Relaxed point defects in Y5Ag2Bi (I4/mcm)

Each is one defect in a periodic cell, named by the atoms that it adds and removes. Nearby atoms may have rearranged, and its site needn't be the most stable one. Unless it was free, the lattice is the bulk crystal's, which may come from another functional.

One Bi vacancy (Ag16Bi7Y40), relaxed in PBEsol:
63
Lattice="-8.0593 -8.0593 0 0 -16.1186 0 -16.1186 -16.1186 13.0199" pbc="T T T"
Ag -6.989 -21.242 0.047
Ag -2.936 -15.049 0.047
Y -4.03 -12.089 0.01
Ag -5.123 -9.129 0.047
Y -4.03 -4.03 0.01
Ag -1.07 -2.936 0.047
Y -8.059 -8.059 0.056
Y -9.319 -21.367 1.901
Y -6.818 -18.895 1.89
Y -2.81 -17.378 1.901
Y -5.283 -14.877 1.89
Y -9.301 -13.343 1.89
Y -6.8 -10.87 1.901
Y -2.776 -9.301 1.89
Y -5.249 -6.8 1.901
Bi -8.059 -16.119 3.255
Bi -4.03 -12.089 3.255
Bi -4.03 -4.03 3.255
Y -13.343 -25.419 4.62
Y -10.87 -22.919 4.608
Y -6.8 -21.367 4.608
Y -9.301 -18.895 4.62
Y -13.308 -17.378 4.608
Y -10.835 -14.877 4.62
Y -6.818 -13.343 4.62
Y -9.319 -10.87 4.608
Ag -15.036 -27.129 6.517
Ag -10.995 -25.248 6.463
Y -16.119 -24.178 6.532
Ag -13.168 -23.096 6.517
Ag -9.129 -21.242 6.463
Y -12.089 -20.148 6.5
Ag -15.049 -19.054 6.463
Ag -11.01 -17.201 6.517
Ag -13.183 -15.049 6.463
Ag -9.141 -13.168 6.517
Y -12.089 -12.089 6.5
Y -8.059 -8.059 6.454
Y -14.88 -29.47 8.385
Y -17.365 -26.977 8.398
Y -13.319 -25.425 8.398
Y -10.827 -22.939 8.385
Y -14.872 -21.379 8.398
Y -17.357 -18.886 8.385
Y -13.351 -17.357 8.385
Y -10.859 -14.872 8.398
Bi -16.119 -24.178 9.765
Bi -12.089 -20.148 9.765
Bi -16.119 -16.119 9.765
Bi -12.089 -12.089 9.765
Y -18.886 -33.476 11.145
Y -21.379 -30.99 11.132
Y -17.357 -29.47 11.145
Y -14.872 -26.977 11.132
Y -18.918 -25.425 11.132
Y -21.41 -22.939 11.145
Y -17.365 -21.379 11.132
Y -14.88 -18.886 11.145
Ag -21.227 -33.319 13.013
Ag -23.096 -29.286 13.013
Ag -17.201 -27.129 13.013
Y -16.119 -24.178 12.998
Ag -19.069 -23.096 13.013
